Relaxed point defects in SiAl2Co3 (P-3m1)

Each is one defect in a periodic cell, named by the atoms that it adds and removes. Nearby atoms may have rearranged, and its site needn't be the most stable one. Unless it was free, the lattice is the bulk crystal's, which may come from another functional.

One Co vacancy (Al24Co35Si12, net moment 15.3 μB), relaxed in r2SCAN:
71
Lattice="7.9142 0 -4.856 -3.9571 6.8539 -4.856 3.9571 6.8539 4.856" pbc="T T T"
Co 5.917 3.463 -7.291
Co 0.04 6.852 -7.291
Co 5.914 10.247 -7.291
Al 3.957 4.661 -6.508
Al 2.058 7.95 -6.508
Al 5.856 7.95 -6.508
Co 1.949 5.699 -5.587
Co 5.961 5.692 -5.587
Co 3.961 9.171 -5.587
Si 5.936 3.427 -4.856
Si 0 6.854 -4.856
Si 3.957 6.854 -4.856
Si 5.936 10.281 -4.856
Si 1.968 3.43 -4.847
Si 7.917 6.843 -4.847
Si 1.987 10.288 -4.847
Co 5.91 1.162 -4.125
Co 7.917 4.538 -4.081
Co -0.029 4.582 -4.081
Co 3.956 4.58 -4.104
Co -1.949 8.009 -4.125
Co 1.989 7.992 -4.104
Co 5.927 7.99 -4.104
Co 3.983 11.442 -4.081
Co 7.91 11.391 -4.125
Al 7.914 2.193 -3.204
Al 3.96 2.289 -3.222
Al 1.966 5.714 -3.201
Al 5.94 5.7 -3.201
Al -2.058 5.758 -3.204
Al 0.003 9.134 -3.222
Al 3.965 9.148 -3.201
Al 7.909 9.138 -3.222
Al 6.015 12.611 -3.204
Co 1.979 3.427 -2.428
Co 5.954 3.391 -2.421
Co -0.04 6.856 -2.421
Co 3.957 6.854 -2.431
Co 7.914 6.854 -2.428
Co 1.979 10.281 -2.428
Co 5.957 10.315 -2.421
Al 1.991 1.14 -1.655
Al 9.889 8.008 -1.655
Al -0.008 11.413 -1.655
Al -0.003 4.564 -1.634
Al 3.965 4.566 -1.642
Al 7.92 4.569 -1.634
Al 1.972 7.991 -1.642
Al 5.935 8.005 -1.642
Al 3.954 11.428 -1.634
Co 0.001 2.274 -0.752
Co 3.986 2.272 -0.775
Co 1.974 5.705 -0.761
Co 5.943 5.711 -0.761
Co 9.902 5.718 -0.752
Co -0.026 9.12 -0.775
Co 3.954 9.145 -0.761
Co 7.911 9.17 -0.775
Co 1.969 12.57 -0.752
Si 0 0 0
Si 1.989 3.424 -0.009
Si 3.957 6.854 0
Si 7.912 6.865 -0.009
Si 1.97 10.273 -0.009
Co 3.96 4.562 0.761
Co 1.971 7.997 0.761
Co 5.94 8.002 0.761
Al 1.979 5.703 1.642
Al 5.943 5.716 1.642
Al 3.949 9.142 1.642
Co 3.957 6.854 2.431
